Relaxed structures from a DFT study of Ta at the coincidence interface of Mo(110) with Al-terminated α-Al2O3(0001)

They can include metastable forms and reference structures, such as a clean host or a free molecule. Learned potentials proposed many of the starting structures, and made any amorphous part.

A periodic cell (Al32Mo69O48Ta), relaxed in r2SCAN with the first 27 atoms held:
150
Lattice="6.3667 5.1451 0 -5.4572 7.7176 0 0.1768 0.0924 24.0714" pbc="T T T"
O 5.239 6.445 20.442
O 1.099 3.025 20.467
O 3.167 4.872 20.519
O 0.704 5.77 20.513
O -1.648 6.896 20.548
O 0.429 8.667 20.546
O -2.083 9.647 20.523
O 0.149 11.355 20.457
O -1.373 4.248 20.568
O 2.981 7.551 20.59
O -4.165 8.044 20.561
O 2.474 10.257 20.609
Al -0.515 2.808 21.089
Al 4.003 3.462 21.083
Al -3.272 6.664 21.111
Al 1.34 7.282 21.09
Mo -1.256 5.036 23.339
Mo 3.264 7.663 23.337
Mo 2.335 2.534 23.378
Mo 1.412 5.126 23.393
Mo -4.881 7.73 23.399
Mo 2.358 10.253 23.37
Mo 4.191 5.142 23.454
Mo -2.11 7.685 23.47
Mo -0.348 10.283 23.501
Mo 0.545 7.733 23.584
Mo -0.367 2.527 23.663
Mo 1.307 1.15 1.515
Mo -2.378 3.749 1.495
Mo 3.084 3.734 1.484
Mo 0.389 3.765 1.544
Mo -3.251 6.308 1.478
Mo -0.543 6.295 1.528
Mo 2.196 6.32 1.5
Mo -1.459 8.904 1.543
Mo 1.311 8.887 1.538
Mo 0.394 11.457 1.49
Mo 4.892 6.286 1.569
Mo -1.45 5.022 3.747
Mo 1.287 5.02 3.745
Mo 4.012 5.018 3.744
Mo -0.539 10.172 3.75
Mo 2.194 10.172 3.747
Mo 2.192 2.448 3.755
Mo -0.534 2.451 3.751
Mo -5.076 7.592 3.754
Mo -2.354 7.591 3.754
Mo 0.379 7.595 3.754
Mo 3.1 7.604 3.762
Mo 1.272 1.159 5.975
Mo -2.354 3.731 5.977
Mo 0.377 3.734 5.976
Mo 3.111 3.742 5.986
Mo -3.265 6.306 5.977
Mo -0.534 6.309 5.975
Mo 2.194 6.306 5.976
Mo 4.913 6.299 5.978
Mo -1.45 8.883 5.978
Mo 1.277 8.882 5.992
Mo 0.377 11.443 5.975
Mo -0.547 2.44 8.202
Mo 2.22 2.446 8.199
Mo -1.438 5.021 8.187
Mo 1.29 5.028 8.193
Mo 4.01 5.004 8.187
Mo -5.12 7.587 8.194
Mo -2.358 7.593 8.189
Mo 0.382 7.609 8.183
Mo 3.109 7.58 8.214
Mo -0.541 10.16 8.218
Mo 2.19 10.163 8.199
Mo 1.205 1.086 10.359
Mo -2.387 3.755 10.43
Mo 0.475 3.756 10.364
Mo -3.243 6.322 10.363
Mo -0.526 6.34 10.39
Mo 2.203 6.274 10.362
Mo 0.417 11.398 10.427
Mo 3.121 3.679 10.477
Mo 4.899 6.273 10.497
Mo 1.267 8.844 10.459
Mo -1.445 8.895 10.47
Mo 2.137 1.958 12.386
Mo -0.472 2.611 12.359
Mo -1.378 5.043 12.351
Al 3.065 7.447 12.745
Ta 2.311 10.24 12.653
Al 1.679 4.633 13.126
Al 6.05 5.151 13.078
Al -0.89 8.503 13.277
O 1.974 8.648 13.75
O 0.012 4.369 13.934
O 2.326 6.148 13.895
O 4.429 7.597 13.948
O 1.689 11.7 13.891
O 0.477 1.597 13.955
O 2.488 3.267 14.047
O -2.371 5.583 14.028
O -0.226 7.028 14.021
O -2.589 8.415 14.008
O 4.627 4.988 14.078
O -0.273 9.961 14.146
Al 4.087 3.514 14.918
Al -3.225 6.885 14.941
Al 1.299 7.316 14.942
Al -0.55 2.889 15.054
Al 1.957 1.825 15.331
Al -0.838 5.678 15.27
Al 3.809 6.193 15.251
Al 0.931 10.114 15.523
O -1.369 4.098 16.14
O 0.757 5.951 16.142
O 2.75 7.531 16.134
O -4.083 7.962 16.139
O 0.902 3.065 16.192
O 3.199 4.689 16.153
O 5.312 6.648 16.201
O -1.837 6.934 16.21
O 0.499 8.501 16.204
O -1.945 9.854 16.207
O 2.55 10.479 16.163
O 0.013 11.444 16.255
Al 3.428 9.075 17.048
Al 1.622 4.598 17.053
Al 6.167 5.261 17.08
Al -1.128 8.443 17.105
Al -0.441 2.846 17.624
Al 4.09 3.494 17.574
Al -3.18 6.688 17.591
Al 1.363 7.337 17.571
O 0.419 1.433 18.344
O 0.217 4.4 18.345
O 4.764 5.038 18.341
O 2.477 3.382 18.358
O -2.342 5.3 18.39
O 2.226 5.961 18.358
O -0.257 7.217 18.381
O 4.295 7.898 18.373
O -2.522 8.233 18.376
O 2.043 8.874 18.373
O -0.512 9.783 18.362
O 1.58 11.726 18.378
Al 1.911 1.762 19.409
Al -0.793 5.644 19.419
Al 3.76 6.285 19.394
Al 1.003 10.107 19.426
Al 1.65 4.523 19.635
Al 6.164 5.147 19.649
Al -1.103 8.385 19.687
Al 3.473 9.05 19.68

A periodic cell (Al32Mo69O48Ta), relaxed in r2SCAN with the first 27 atoms held:
150
Lattice="6.3667 5.1451 0 -5.4572 7.7176 0 0.1768 0.0924 24.0714" pbc="T T T"
O 5.239 6.445 20.442
O 1.099 3.025 20.467
O 3.167 4.872 20.519
O 0.704 5.77 20.513
O -1.648 6.896 20.548
O 0.429 8.667 20.546
O -2.083 9.647 20.523
O 0.149 11.355 20.457
O -1.373 4.248 20.568
O 2.981 7.551 20.59
O -4.165 8.044 20.561
O 2.474 10.257 20.609
Al -0.515 2.808 21.089
Al 4.003 3.462 21.083
Al -3.272 6.664 21.111
Al 1.34 7.282 21.09
Mo -1.256 5.036 23.339
Mo 3.264 7.663 23.337
Mo 2.335 2.534 23.378
Mo 1.412 5.126 23.393
Mo -4.881 7.73 23.399
Mo 2.358 10.253 23.37
Mo 4.191 5.142 23.454
Mo -2.11 7.685 23.47
Mo -0.348 10.283 23.501
Mo 0.545 7.733 23.584
Mo -0.367 2.527 23.663
Mo 1.308 1.152 1.519
Mo 3.085 3.738 1.484
Mo -2.377 3.752 1.498
Mo 0.389 3.768 1.542
Mo -3.251 6.31 1.476
Mo -0.542 6.3 1.529
Mo 2.195 6.322 1.501
Mo -1.459 8.907 1.542
Mo 1.312 8.89 1.539
Mo 0.393 11.459 1.491
Mo 4.892 6.289 1.568
Mo -1.452 5.026 3.746
Mo 1.287 5.024 3.748
Mo 4.013 5.023 3.744
Mo 2.193 10.178 3.748
Mo -0.534 2.457 3.754
Mo 2.193 2.456 3.756
Mo -5.074 7.6 3.753
Mo -2.351 7.597 3.759
Mo 0.377 7.599 3.755
Mo 3.101 7.609 3.762
Mo -0.537 10.18 3.75
Mo 1.275 1.167 5.97
Mo -2.356 3.745 5.977
Mo 0.374 3.748 5.978
Mo 3.11 3.747 5.99
Mo -3.26 6.319 5.981
Mo -0.525 6.322 5.978
Mo 2.197 6.313 5.976
Mo 4.916 6.311 5.98
Mo -1.451 8.889 5.974
Mo 1.279 8.886 5.992
Mo 0.376 11.447 5.979
Mo -0.546 2.459 8.181
Mo 2.219 2.461 8.185
Mo -1.442 5.036 8.203
Mo 1.287 5.045 8.208
Mo 4.007 5.017 8.187
Mo -5.114 7.593 8.197
Mo -2.346 7.598 8.185
Mo 0.379 7.618 8.178
Mo 3.104 7.589 8.222
Mo -0.525 10.171 8.216
Mo 2.19 10.169 8.21
Mo 1.187 1.121 10.3
Mo -2.345 3.751 10.402
Mo 0.464 3.771 10.394
Mo 2.208 6.292 10.37
Mo -3.238 6.376 10.413
Mo -0.519 6.367 10.418
Mo 0.386 11.435 10.429
Mo 3.124 3.715 10.455
Mo 4.9 6.28 10.49
Mo -1.447 8.915 10.452
Mo 1.312 8.907 10.498
Mo -0.487 2.602 12.365
Mo -1.413 5.051 12.374
Mo 2.323 10.335 12.42
Ta 2.161 1.957 12.49
Al 2.976 7.695 12.857
Al 1.657 4.711 13.109
Al 6.049 5.09 13.127
Al -0.902 8.467 13.27
O 0.48 1.567 13.947
O 0.01 4.363 13.917
O 2.309 6.233 13.865
O 1.917 8.802 13.938
O 2.465 3.295 14.009
O -0.217 7.027 14.018
O 4.421 7.63 13.956
O -2.634 8.383 14.023
O 1.619 11.585 13.965
O 4.592 4.998 14.072
O -2.303 5.589 14.066
O -0.4 9.955 14.094
Al 4.079 3.511 14.932
Al -3.25 6.811 14.957
Al 1.281 7.363 14.971
Al -0.556 2.901 15.061
Al 3.794 6.205 15.245
Al -0.843 5.691 15.285
Al 1.014 10.102 15.283
Al 1.936 1.775 15.405
O 3.188 4.69 16.139
O 0.758 5.953 16.14
O 0.902 3.059 16.186
O -1.358 4.094 16.162
O 5.313 6.638 16.187
O -1.835 6.946 16.221
O 2.753 7.523 16.16
O -4.098 7.931 16.15
O 0.497 8.533 16.196
O -1.97 9.851 16.215
O 2.565 10.491 16.179
O 0.021 11.396 16.217
Al 3.418 9.085 17.044
Al 1.623 4.602 17.056
Al 6.147 5.219 17.061
Al -1.11 8.449 17.094
Al -0.449 2.84 17.625
Al 4.1 3.473 17.562
Al -3.184 6.682 17.589
Al 1.367 7.349 17.572
O 0.414 1.425 18.339
O 0.22 4.394 18.346
O 4.76 5.026 18.329
O 2.48 3.382 18.354
O -2.339 5.3 18.399
O 2.223 5.96 18.361
O -0.252 7.216 18.383
O 4.294 7.891 18.38
O -2.522 8.232 18.377
O 2.046 8.876 18.382
O -0.518 9.777 18.372
O 1.575 11.719 18.385
Al 1.911 1.761 19.4
Al -0.792 5.645 19.413
Al 3.76 6.285 19.387
Al 1.004 10.11 19.415
Al 1.651 4.523 19.631
Al 6.166 5.147 19.64
Al -1.103 8.386 19.679
Al 3.473 9.051 19.677

A periodic cell (Al32Mo69O48Ta), relaxed in r2SCAN with the first 27 atoms held:
150
Lattice="6.3667 5.1451 0 -5.4572 7.7176 0 0.1768 0.0924 24.0714" pbc="T T T"
O 5.239 6.445 20.442
O 1.099 3.025 20.467
O 3.167 4.872 20.519
O 0.704 5.77 20.513
O -1.648 6.896 20.548
O 0.429 8.667 20.546
O -2.083 9.647 20.523
O 0.149 11.355 20.457
O -1.373 4.248 20.568
O 2.981 7.551 20.59
O -4.165 8.044 20.561
O 2.474 10.257 20.609
Al -0.515 2.808 21.089
Al 4.003 3.462 21.083
Al -3.272 6.664 21.111
Al 1.34 7.282 21.09
Mo -1.256 5.036 23.339
Mo 3.264 7.663 23.337
Mo 2.335 2.534 23.378
Mo 1.412 5.126 23.393
Mo -4.881 7.73 23.399
Mo 2.358 10.253 23.37
Mo 4.191 5.142 23.454
Mo -2.11 7.685 23.47
Mo -0.348 10.283 23.501
Mo 0.545 7.733 23.584
Mo -0.367 2.527 23.663
Mo 1.304 1.152 1.519
Mo 3.079 3.739 1.486
Mo -2.38 3.755 1.499
Mo 0.386 3.769 1.543
Mo -3.254 6.313 1.478
Mo -0.544 6.301 1.531
Mo 2.193 6.324 1.504
Mo -1.463 8.909 1.543
Mo 1.309 8.892 1.539
Mo 0.389 11.459 1.493
Mo 4.888 6.289 1.568
Mo -1.459 5.027 3.746
Mo 4.008 5.026 3.747
Mo -0.545 10.181 3.749
Mo -0.543 2.462 3.756
Mo 2.186 2.458 3.758
Mo 1.28 5.029 3.753
Mo -5.084 7.603 3.757
Mo -2.36 7.598 3.759
Mo 0.366 7.602 3.757
Mo 3.095 7.612 3.762
Mo 2.186 10.179 3.754
Mo 1.262 1.173 5.972
Mo -2.365 3.745 5.99
Mo 0.363 3.746 5.979
Mo 3.1 3.753 5.989
Mo -3.272 6.322 5.977
Mo -0.538 6.323 5.981
Mo 2.183 6.315 5.974
Mo 4.897 6.314 5.988
Mo -1.466 8.894 5.983
Mo 1.273 8.893 5.989
Mo 0.365 11.456 5.983
Mo -0.548 2.457 8.207
Mo 2.199 2.469 8.203
Mo -1.459 5.028 8.194
Mo 1.288 5.045 8.208
Mo 3.995 5.031 8.196
Mo -5.128 7.597 8.204
Mo -2.381 7.612 8.182
Mo 0.366 7.612 8.171
Mo 3.094 7.602 8.244
Mo -0.552 10.176 8.218
Mo 2.166 10.182 8.209
Mo -0.497 6.427 10.337
Mo 1.183 1.099 10.371
Mo -2.37 3.771 10.434
Mo 0.435 3.779 10.391
Mo -3.253 6.317 10.412
Mo 2.192 6.282 10.402
Mo -1.49 8.911 10.447
Mo 0.364 11.446 10.438
Mo 3.095 3.693 10.482
Mo 4.87 6.293 10.507
Mo 1.262 8.895 10.465
Mo 2.109 1.966 12.399
Mo -0.476 2.621 12.38
Mo 2.118 10.28 12.37
Ta -1.3 5.224 12.477
Al 3.01 7.696 12.847
Al 1.733 4.653 13.133
Al 6.076 5.114 13.147
Al -0.939 8.475 13.259
O 0.04 4.348 13.918
O 2.322 6.221 13.861
O 1.928 8.783 13.924
O 0.468 1.57 13.966
O -0.236 6.984 13.963
O 4.432 7.636 13.967
O -2.63 8.369 13.991
O 1.629 11.58 13.967
O 2.476 3.262 14.052
O 4.597 4.992 14.064
O -2.282 5.558 14.115
O -0.37 9.945 14.072
Al 4.091 3.497 14.922
Al -3.248 6.821 14.946
Al 1.279 7.346 14.944
Al -0.541 2.875 15.073
Al 3.797 6.198 15.246
Al 1.957 1.794 15.342
Al 1.025 10.097 15.291
Al -0.85 5.676 15.363
O 3.198 4.685 16.143
O 0.764 5.946 16.135
O -4.085 7.94 16.138
O 0.908 3.05 16.195
O -1.35 4.078 16.175
O 5.311 6.629 16.195
O -1.83 6.95 16.226
O 2.75 7.518 16.154
O 0.491 8.516 16.172
O -1.956 9.844 16.206
O 2.571 10.485 16.183
O 0.031 11.391 16.211
Al 3.417 9.076 17.049
Al 1.633 4.587 17.058
Al 6.16 5.219 17.056
Al -1.11 8.456 17.095
Al -0.442 2.835 17.632
Al 4.105 3.473 17.555
Al -3.183 6.685 17.588
Al 1.37 7.343 17.566
O 0.418 1.421 18.343
O 0.223 4.394 18.346
O 4.766 5.023 18.328
O 2.486 3.38 18.355
O -2.337 5.299 18.397
O 2.225 5.957 18.358
O -0.248 7.215 18.378
O 4.295 7.889 18.381
O -2.519 8.231 18.378
O 2.045 8.872 18.378
O -0.512 9.776 18.368
O 1.578 11.718 18.382
Al 1.913 1.76 19.401
Al -0.791 5.645 19.416
Al 3.762 6.282 19.386
Al 1.004 10.11 19.416
Al 1.652 4.522 19.632
Al 6.167 5.148 19.638
Al -1.102 8.385 19.68
Al 3.473 9.05 19.678

A periodic cell (Al32Mo69O48Ta), relaxed in r2SCAN with the first 27 atoms held:
150
Lattice="6.3667 5.1451 0 -5.4572 7.7176 0 0.1768 0.0924 24.0714" pbc="T T T"
O 5.239 6.445 20.442
O 1.099 3.025 20.467
O 3.167 4.872 20.519
O 0.704 5.77 20.513
O -1.648 6.896 20.548
O 0.429 8.667 20.546
O -2.083 9.647 20.523
O 0.149 11.355 20.457
O -1.373 4.248 20.568
O 2.981 7.551 20.59
O -4.165 8.044 20.561
O 2.474 10.257 20.609
Al -0.515 2.808 21.089
Al 4.003 3.462 21.083
Al -3.272 6.664 21.111
Al 1.34 7.282 21.09
Mo -1.256 5.036 23.339
Mo 3.264 7.663 23.337
Mo 2.335 2.534 23.378
Mo 1.412 5.126 23.393
Mo -4.881 7.73 23.399
Mo 2.358 10.253 23.37
Mo 4.191 5.142 23.454
Mo -2.11 7.685 23.47
Mo -0.348 10.283 23.501
Mo 0.545 7.733 23.584
Mo -0.367 2.527 23.663
Mo 1.307 1.15 1.519
Mo 3.083 3.735 1.484
Mo -2.377 3.752 1.499
Mo 0.387 3.764 1.544
Mo -3.252 6.308 1.478
Mo -0.542 6.298 1.528
Mo 2.194 6.32 1.503
Mo -1.46 8.905 1.543
Mo 1.312 8.886 1.54
Mo 0.393 11.457 1.492
Mo 4.89 6.286 1.568
Mo -1.457 5.022 3.747
Mo 1.284 5.02 3.749
Mo 4.015 5.018 3.747
Mo 2.193 2.45 3.757
Mo -0.536 2.454 3.759
Mo -5.078 7.595 3.756
Mo -2.355 7.592 3.759
Mo 0.371 7.596 3.755
Mo 3.098 7.603 3.768
Mo -0.539 10.173 3.751
Mo 2.192 10.173 3.753
Mo 1.271 1.158 5.974
Mo -2.359 3.738 5.983
Mo 0.365 3.731 5.967
Mo 3.111 3.74 5.994
Mo -3.269 6.313 5.98
Mo -0.531 6.319 5.986
Mo 2.2 6.319 5.962
Mo 4.912 6.301 5.984
Mo -1.454 8.884 5.977
Mo 1.276 8.884 5.997
Mo 0.377 11.441 5.984
Mo -0.545 2.446 8.201
Mo 2.22 2.427 8.201
Mo -1.472 5.028 8.203
Ta 1.287 5.03 8.217
Mo 4.021 5.013 8.198
Mo -5.122 7.58 8.208
Mo -2.364 7.598 8.204
Mo 0.373 7.625 8.188
Mo 3.099 7.577 8.236
Mo -0.533 10.157 8.232
Mo 2.187 10.163 8.219
Mo 1.19 1.114 10.37
Mo -2.343 3.745 10.417
Mo 0.449 3.754 10.404
Mo 2.21 6.29 10.427
Mo -3.24 6.354 10.424
Mo -0.516 6.367 10.422
Mo 0.394 11.425 10.435
Mo 3.117 3.69 10.489
Mo 4.888 6.266 10.507
Mo -1.454 8.904 10.466
Mo 1.306 8.896 10.515
Mo 2.129 1.956 12.406
Mo -0.482 2.61 12.374
Mo -1.405 5.049 12.386
Mo 2.332 10.325 12.434
Al 2.973 7.683 12.864
Al 1.68 4.668 13.156
Al 6.062 5.111 13.157
Al -0.931 8.472 13.292
O 0.011 4.356 13.923
O 2.306 6.222 13.875
O 1.921 8.796 13.94
O 0.458 1.571 13.953
O 2.456 3.273 14.044
O -0.225 7.025 14.018
O 4.42 7.629 13.954
O -2.636 8.383 13.997
O 1.623 11.585 13.962
O 4.585 4.995 14.069
O -2.309 5.584 14.068
O -0.391 9.955 14.092
Al 4.075 3.502 14.926
Al -3.247 6.828 14.948
Al 1.275 7.36 14.971
Al -0.558 2.894 15.069
Al 1.945 1.799 15.348
Al -0.848 5.689 15.291
Al 3.788 6.199 15.252
Al 1.014 10.104 15.289
O 3.188 4.688 16.145
O 0.755 5.951 16.142
O -4.095 7.946 16.135
O 0.896 3.056 16.192
O -1.363 4.093 16.162
O 5.305 6.637 16.191
O -1.835 6.948 16.219
O 2.749 7.522 16.162
O 0.495 8.532 16.196
O -1.97 9.85 16.212
O 2.565 10.494 16.18
O 0.023 11.399 16.213
Al 3.415 9.086 17.044
Al 1.619 4.596 17.055
Al 6.154 5.223 17.055
Al -1.115 8.454 17.09
Al -0.447 2.838 17.627
Al 4.099 3.474 17.555
Al -3.184 6.684 17.583
Al 1.365 7.347 17.572
O 0.414 1.424 18.342
O 0.218 4.394 18.348
O 4.762 5.026 18.328
O 2.48 3.381 18.356
O -2.34 5.301 18.398
O 2.222 5.959 18.362
O -0.253 7.216 18.384
O 4.294 7.891 18.381
O -2.523 8.231 18.377
O 2.045 8.876 18.382
O -0.518 9.778 18.372
O 1.577 11.72 18.382
Al 1.913 1.763 19.396
Al -0.792 5.646 19.412
Al 3.761 6.284 19.383
Al 1.003 10.111 19.412
Al 1.651 4.523 19.63
Al 6.167 5.148 19.636
Al -1.103 8.386 19.677
Al 3.473 9.051 19.675

A periodic cell (Al32Mo69O48Ta), relaxed in r2SCAN with the first 27 atoms held:
150
Lattice="6.3667 5.1451 0 -5.4572 7.7176 0 0.1768 0.0924 24.0714" pbc="T T T"
O 5.239 6.445 20.442
O 1.099 3.025 20.467
O 3.167 4.872 20.519
O 0.704 5.77 20.513
O -1.648 6.896 20.548
O 0.429 8.667 20.546
O -2.083 9.647 20.523
O 0.149 11.355 20.457
O -1.373 4.248 20.568
O 2.981 7.551 20.59
O -4.165 8.044 20.561
O 2.474 10.257 20.609
Al -0.515 2.808 21.089
Al 4.003 3.462 21.083
Al -3.272 6.664 21.111
Al 1.34 7.282 21.09
Mo -1.256 5.036 23.339
Mo 3.264 7.663 23.337
Mo 2.335 2.534 23.378
Mo 1.412 5.126 23.393
Mo -4.881 7.73 23.399
Mo 2.358 10.253 23.37
Mo 4.191 5.142 23.454
Mo -2.11 7.685 23.47
Mo -0.348 10.283 23.501
Mo 0.545 7.733 23.584
Mo -0.367 2.527 23.663
Mo 1.305 1.149 1.517
Mo 3.08 3.735 1.485
Mo -2.379 3.751 1.498
Mo 0.386 3.766 1.541
Mo -3.254 6.308 1.478
Mo -0.545 6.297 1.528
Mo 2.193 6.32 1.502
Mo -1.461 8.905 1.542
Mo 1.309 8.888 1.538
Mo 0.391 11.457 1.491
Mo 4.889 6.286 1.568
Mo -1.457 5.02 3.744
Mo 1.28 5.021 3.749
Mo 4.009 5.02 3.747
Mo -0.539 2.452 3.755
Mo 2.19 2.453 3.756
Mo -5.08 7.596 3.756
Mo -2.359 7.592 3.759
Mo 0.371 7.595 3.759
Mo 3.094 7.604 3.761
Mo -0.543 10.174 3.751
Mo 2.188 10.172 3.75
Mo 1.266 1.156 5.976
Mo -2.364 3.734 5.981
Mo 0.367 3.738 5.978
Mo 3.1 3.743 5.987
Mo -3.267 6.309 5.976
Mo -0.537 6.317 5.979
Mo 2.189 6.306 5.977
Mo 4.901 6.304 5.976
Mo -1.46 8.887 5.983
Mo 1.271 8.879 5.991
Mo 0.371 11.444 5.978
Mo -0.55 2.446 8.189
Mo 2.205 2.456 8.198
Mo -1.454 5.024 8.194
Mo 1.277 5.039 8.205
Mo 4.007 5.006 8.201
Mo -5.118 7.59 8.183
Mo -2.37 7.59 8.196
Mo 0.37 7.603 8.177
Mo 3.092 7.583 8.216
Mo -0.549 10.154 8.21
Mo 2.171 10.16 8.219
Mo 1.175 1.104 10.358
Mo -2.345 3.738 10.402
Mo 0.441 3.769 10.378
Mo 2.191 6.284 10.378
Mo -3.229 6.351 10.413
Mo -0.532 6.355 10.412
Mo 3.065 3.689 10.467
Mo 4.873 6.293 10.492
Mo -1.457 8.908 10.455
Mo 1.314 8.854 10.51
Ta 0.369 11.386 10.491
Mo 2.132 1.968 12.391
Mo -0.481 2.613 12.368
Mo -1.396 5.042 12.384
Mo 2.358 10.31 12.438
Al 2.979 7.669 12.857
Al 1.687 4.666 13.155
Al 6.085 5.135 13.202
Al -0.927 8.474 13.288
O 0.018 4.358 13.922
O 2.312 6.22 13.872
O 1.928 8.793 13.939
O 0.463 1.58 13.96
O 2.461 3.274 14.045
O -0.218 7.028 14.016
O 4.426 7.631 13.95
O -2.634 8.386 13.989
O 1.633 11.581 13.968
O 4.593 4.997 14.078
O -2.3 5.588 14.066
O -0.387 9.958 14.089
Al 4.079 3.502 14.928
Al -3.237 6.83 14.949
Al 1.28 7.362 14.97
Al -0.555 2.898 15.068
Al 1.95 1.804 15.344
Al -0.842 5.692 15.289
Al 3.791 6.2 15.258
Al 1.02 10.107 15.288
O 3.191 4.688 16.147
O 0.759 5.953 16.141
O -4.091 7.949 16.132
O 0.9 3.058 16.192
O -1.359 4.097 16.16
O 5.309 6.639 16.192
O -1.83 6.951 16.218
O 2.753 7.523 16.161
O 0.499 8.534 16.195
O -1.966 9.851 16.211
O 2.571 10.496 16.181
O 0.027 11.4 16.215
Al 3.419 9.087 17.044
Al 1.621 4.597 17.055
Al 6.159 5.224 17.056
Al -1.112 8.456 17.09
Al -0.444 2.838 17.626
Al 4.101 3.476 17.557
Al -3.18 6.684 17.583
Al 1.367 7.349 17.572
O 0.416 1.424 18.342
O 0.22 4.395 18.348
O 4.764 5.027 18.329
O 2.482 3.382 18.356
O -2.338 5.301 18.399
O 2.223 5.96 18.362
O -0.251 7.217 18.383
O 4.296 7.893 18.381
O -2.521 8.232 18.376
O 2.047 8.877 18.382
O -0.517 9.779 18.372
O 1.579 11.722 18.382
Al 1.914 1.763 19.396
Al -0.791 5.646 19.412
Al 3.762 6.284 19.384
Al 1.004 10.111 19.413
Al 1.652 4.523 19.63
Al 6.167 5.148 19.636
Al -1.102 8.386 19.677
Al 3.474 9.051 19.676

A periodic cell (Al32Mo69O48Ta), relaxed in r2SCAN with the first 27 atoms held:
150
Lattice="6.3667 5.1451 0 -5.4572 7.7176 0 0.1768 0.0924 24.0714" pbc="T T T"
O 5.239 6.445 20.442
O 1.099 3.025 20.467
O 3.167 4.872 20.519
O 0.704 5.77 20.513
O -1.648 6.896 20.548
O 0.429 8.667 20.546
O -2.083 9.647 20.523
O 0.149 11.355 20.457
O -1.373 4.248 20.568
O 2.981 7.551 20.59
O -4.165 8.044 20.561
O 2.474 10.257 20.609
Al -0.515 2.808 21.089
Al 4.003 3.462 21.083
Al -3.272 6.664 21.111
Al 1.34 7.282 21.09
Mo -1.256 5.036 23.339
Mo 3.264 7.663 23.337
Mo 2.335 2.534 23.378
Mo 1.412 5.126 23.393
Mo -4.881 7.73 23.399
Mo 2.358 10.253 23.37
Mo 4.191 5.142 23.454
Mo -2.11 7.685 23.47
Mo -0.348 10.283 23.501
Mo 0.545 7.733 23.584
Mo -0.367 2.527 23.663
Mo 1.313 1.158 1.517
Mo 3.088 3.744 1.484
Mo -2.372 3.76 1.497
Mo 0.393 3.773 1.542
Mo -3.246 6.317 1.478
Mo -0.536 6.306 1.529
Mo 2.201 6.329 1.502
Mo -1.454 8.915 1.543
Mo 1.318 8.895 1.538
Mo 0.399 11.465 1.49
Mo 4.897 6.294 1.57
Mo -1.443 5.035 3.746
Mo 1.294 5.035 3.749
Mo 4.024 5.034 3.745
Mo -0.528 10.189 3.748
Mo 2.203 10.189 3.749
Mo -0.525 2.468 3.753
Mo 2.202 2.467 3.758
Mo -5.066 7.61 3.755
Mo -2.342 7.607 3.759
Mo 0.385 7.61 3.755
Mo 3.109 7.618 3.764
Mo 1.289 1.182 5.968
Mo -2.339 3.761 5.979
Mo 0.387 3.762 5.981
Mo 3.122 3.764 5.988
Mo -3.248 6.333 5.976
Mo -0.511 6.337 5.983
Mo 2.214 6.332 5.97
Mo 4.928 6.327 5.981
Mo -1.439 8.907 5.978
Mo 1.292 8.903 5.992
Mo 0.392 11.467 5.98
Mo -0.521 2.477 8.183
Mo 2.237 2.481 8.193
Mo 4.027 5.044 8.188
Mo -1.432 5.059 8.196
Mo 1.31 5.06 8.215
Mo -5.096 7.61 8.191
Mo -2.343 7.627 8.193
Mo 0.401 7.634 8.173
Mo 3.12 7.613 8.223
Mo -0.515 10.188 8.223
Mo 2.209 10.188 8.212
Mo 1.205 1.152 10.355
Mo -2.307 3.777 10.412
Mo 0.491 3.827 10.364
Mo 2.226 6.32 10.369
Mo -3.229 6.397 10.413
Mo -0.499 6.417 10.4
Mo -1.412 8.939 10.436
Mo 0.417 11.446 10.416
Mo 3.146 3.702 10.485
Mo 4.89 6.274 10.468
Mo 1.342 8.925 10.505
Mo 2.172 1.977 12.389
Ta -0.485 2.645 12.417
Mo -1.375 5.151 12.377
Mo 2.375 10.349 12.426
Al 2.961 7.685 12.851
Al 1.685 4.651 13.138
Al 6.05 5.086 13.137
Al -0.929 8.466 13.284
O -0.001 4.316 13.91
O 2.302 6.211 13.858
O 1.912 8.784 13.932
O 0.456 1.581 13.964
O -0.235 6.996 13.994
O 4.422 7.615 13.955
O -2.634 8.375 13.989
O 1.622 11.581 13.957
O 2.458 3.27 14.054
O 4.586 4.985 14.074
O -2.321 5.569 14.076
O -0.394 9.945 14.09
Al 4.076 3.492 14.931
Al -3.252 6.828 14.948
Al 1.269 7.344 14.96
Al -0.567 2.877 15.103
Al 1.941 1.796 15.339
Al -0.863 5.676 15.3
Al 3.782 6.186 15.252
Al 1.017 10.092 15.278
O 3.186 4.68 16.148
O 0.749 5.936 16.128
O -4.097 7.943 16.134
O 0.892 3.048 16.204
O -1.369 4.088 16.168
O 5.296 6.625 16.199
O -1.839 6.944 16.218
O 2.743 7.511 16.156
O 0.489 8.518 16.186
O -1.974 9.843 16.212
O 2.561 10.487 16.179
O 0.022 11.388 16.213
Al 3.408 9.079 17.046
Al 1.617 4.59 17.056
Al 6.153 5.212 17.056
Al -1.119 8.45 17.09
Al -0.445 2.833 17.647
Al 4.097 3.47 17.557
Al -3.185 6.68 17.584
Al 1.362 7.344 17.569
O 0.414 1.417 18.346
O 4.761 5.021 18.33
O 2.479 3.378 18.358
O 0.216 4.393 18.351
O -2.342 5.297 18.399
O 2.219 5.956 18.359
O -0.254 7.212 18.381
O 4.291 7.888 18.383
O -2.523 8.228 18.377
O 2.042 8.872 18.38
O -0.519 9.774 18.37
O 1.575 11.717 18.381
Al 1.913 1.76 19.399
Al -0.794 5.646 19.414
Al 3.76 6.282 19.385
Al 1.002 10.11 19.413
Al 1.651 4.523 19.631
Al 6.166 5.147 19.637
Al -1.103 8.385 19.677
Al 3.472 9.05 19.678
